Relaxed surfaces of WTa2N5 (C2/m)

Miller indices refer to the conventional cell with roughly a = 10.1 Å, b = 3.9 Å, c = 10.2 Å, beta = 90.5°. A slab's termination, or an adsorbate's site, needn't be the most stable one. Unless it was free, the lattice is the bulk crystal's, which may come from another functional.

A (20-3) slab (40 N, 16 Ta and 8 W atoms), relaxed in r2SCAN:
64
Lattice="3.7898 0 0 1.8949 18.2199 0 0 0 26.4227" pbc="T T F"
N 3.79 2.518 7.738
N 3.79 15.01 7.912
N 1.895 17.58 8.118
N 3.79 11.159 8.313
N 1.895 4.77 8.511
Ta 3.79 16.822 8.477
W 3.79 4.069 8.792
Ta 3.79 13.344 8.824
Ta 1.895 10.714 8.944
W 3.79 1.174 9.033
N 1.895 12.865 9.153
N 1.895 0.83 9.408
N 1.895 8.692 9.356
Ta 1.895 6.722 9.498
N 3.79 6.145 9.745
N 3.79 3.068 10.287
N 3.79 16.432 10.365
N 1.895 10.897 10.883
N 3.79 13.553 10.866
N 3.79 0.505 11.261
Ta 1.895 12.993 11.374
N 1.895 6.838 11.469
W 3.79 18.062 11.477
Ta 1.895 9.109 11.569
Ta 3.79 6.369 11.958
N 3.79 8.643 12.023
W 3.79 15.579 12.118
Ta 3.79 2.421 12.244
N 1.895 14.948 12.272
N 3.79 4.504 12.48
N 1.895 1.9 12.695
N 1.895 12.229 13.166
N 3.79 17.208 13.257
N 1.895 9.317 13.728
N 3.79 6.713 13.943
Ta 3.79 8.796 14.179
N 3.79 14.489 14.151
W 1.895 13.858 14.305
N 3.79 2.574 14.4
Ta 3.79 4.848 14.465
Ta 1.895 2.109 14.854
W 1.895 11.375 14.946
N 1.895 4.379 14.953
Ta 3.79 16.444 15.049
N 3.79 10.712 15.162
N 1.895 0.32 15.54
N 1.895 15.884 15.557
N 3.79 8.149 16.136
N 1.895 13.005 16.058
N 3.79 5.072 16.678
Ta 1.895 4.495 16.925
N 1.895 10.387 17.014
N 1.895 2.525 17.067
N 3.79 16.572 17.27
W 3.79 10.043 17.39
Ta 1.895 0.503 17.478
W 3.79 7.148 17.63
Ta 1.895 16.093 17.598
N 1.895 6.447 17.912
Ta 1.895 12.615 17.946
N 3.79 0.058 18.109
N 3.79 11.857 18.304
N 1.895 14.427 18.511
N 3.79 8.699 18.685

A (110) slab (30 N, 12 Ta and 6 W atoms), relaxed in r2SCAN:
48
Lattice="5.4489 0 0 -0.3132 10.3542 0 0 0 24.2957" pbc="T T F"
N 2.481 9.533 7.405
N 2.652 5.855 7.543
N 3.495 2.634 7.78
Ta 3.331 7.794 7.987
Ta 4.115 0.615 8.136
W 3.994 4.447 8.259
N 5.06 6.438 8.253
N 4.819 9.077 8.412
N 0.606 1.201 8.573
N 0.471 3.964 8.685
W 1.142 5.765 8.914
Ta 1.062 9.738 8.96
Ta 1.928 2.546 9.227
N 2.17 7.732 9.462
N 3.095 0.73 9.701
N 3.1 4.447 9.844
N 0.916 5.825 10.92
N 0.902 9.575 10.975
N 1.808 2.543 11.266
Ta 1.985 7.715 11.521
Ta 2.837 0.619 11.738
W 2.793 4.647 11.808
N 3.488 6.5 12.003
N 3.348 9.121 12.005
N 4.6 1.154 12.291
N 4.461 3.774 12.292
W 5.155 5.627 12.488
Ta 5.111 9.655 12.558
Ta 0.515 2.559 12.774
N 0.691 7.731 13.03
N 1.598 0.699 13.32
N 1.584 4.449 13.376
N 4.849 5.828 14.451
N 4.853 9.544 14.595
N 0.33 2.542 14.834
Ta 0.572 7.728 15.069
Ta 1.438 0.537 15.336
W 1.358 4.51 15.382
N 2.029 6.311 15.611
N 1.894 9.074 15.723
N 3.13 1.197 15.884
N 2.888 3.837 16.043
W 3.955 5.828 16.037
Ta 3.834 9.66 16.16
Ta 4.617 2.481 16.308
N 4.454 7.64 16.516
N 5.297 4.419 16.753
N 0.019 0.741 16.891

A (010) slab (60 N, 24 Ta and 12 W atoms), relaxed in r2SCAN:
96
Lattice="10.2176 0 0 -0.3341 10.3536 0 0 0 24.3745" pbc="T T F"
N 3.002 0.882 7.332
N 0.406 1.23 7.326
N 0.291 3.996 7.336
N 9.592 6.358 7.336
N 9.477 9.124 7.326
N 6.881 9.472 7.332
N 7.954 2.663 7.43
N 2.851 4.493 7.385
N 7.032 5.861 7.385
N 1.93 7.691 7.43
Ta 8.768 0.595 7.509
Ta 1.116 9.758 7.509
Ta 1.914 2.595 7.564
W 8.692 4.489 7.649
W 1.191 5.865 7.649
Ta 7.969 7.758 7.564
W 3.679 4.686 9.141
W 6.204 5.667 9.141
Ta 3.738 0.677 9.202
N 5.632 1.174 9.193
N 5.446 3.825 9.241
N 4.438 6.529 9.241
N 4.252 9.179 9.193
Ta 6.146 9.676 9.202
N 8.301 0.725 9.321
N 2.511 2.614 9.347
Ta 7.039 2.614 9.295
Ta 2.845 7.74 9.295
N 7.372 7.74 9.347
N 1.583 9.629 9.321
N 8.328 4.515 9.431
N 1.556 5.838 9.431
N 3.136 4.505 11.148
N 6.747 5.849 11.148
N 3.144 0.795 11.179
N 7.744 2.591 11.201
N 2.14 7.763 11.201
N 6.739 9.559 11.179
Ta 8.858 0.642 11.305
N 0.484 1.198 11.31
Ta 1.93 2.616 11.296
N 0.333 3.818 11.295
N 9.55 6.536 11.295
Ta 7.954 7.737 11.296
N 9.4 9.155 11.31
Ta 1.026 9.711 11.305
W 8.836 4.687 11.42
W 1.047 5.667 11.42
W 3.728 4.687 12.955
W 6.156 5.667 12.955
Ta 3.749 0.642 13.07
N 5.592 1.198 13.065
Ta 7.039 2.616 13.079
N 5.442 3.818 13.079
N 4.441 6.536 13.079
Ta 2.845 7.737 13.079
N 4.291 9.155 13.065
Ta 6.135 9.711 13.07
N 8.253 0.795 13.195
N 2.635 2.591 13.173
N 8.245 4.505 13.227
N 1.639 5.849 13.227
N 7.249 7.763 13.173
N 1.631 9.559 13.195
N 3.219 4.515 14.943
N 6.665 5.838 14.943
N 7.62 2.614 15.027
N 2.263 7.74 15.027
N 3.192 0.725 15.054
Ta 1.93 2.614 15.079
N 0.337 3.825 15.134
N 9.547 6.529 15.134
Ta 7.954 7.74 15.079
N 6.692 9.629 15.054
Ta 8.846 0.677 15.172
N 0.523 1.174 15.181
W 8.788 4.686 15.233
W 1.096 5.667 15.233
N 9.361 9.179 15.181
Ta 1.037 9.676 15.172
W 3.584 4.489 16.726
W 6.3 5.865 16.726
Ta 7.023 2.595 16.811
Ta 2.861 7.758 16.811
Ta 3.659 0.595 16.865
N 2.845 2.663 16.945
N 7.039 7.691 16.945
Ta 6.225 9.758 16.865
N 8.111 0.882 17.043
N 5.515 1.23 17.049
N 5.4 3.996 17.039
N 7.96 4.493 16.989
N 1.924 5.861 16.989
N 4.483 6.358 17.039
N 4.369 9.124 17.049
N 1.772 9.472 17.043
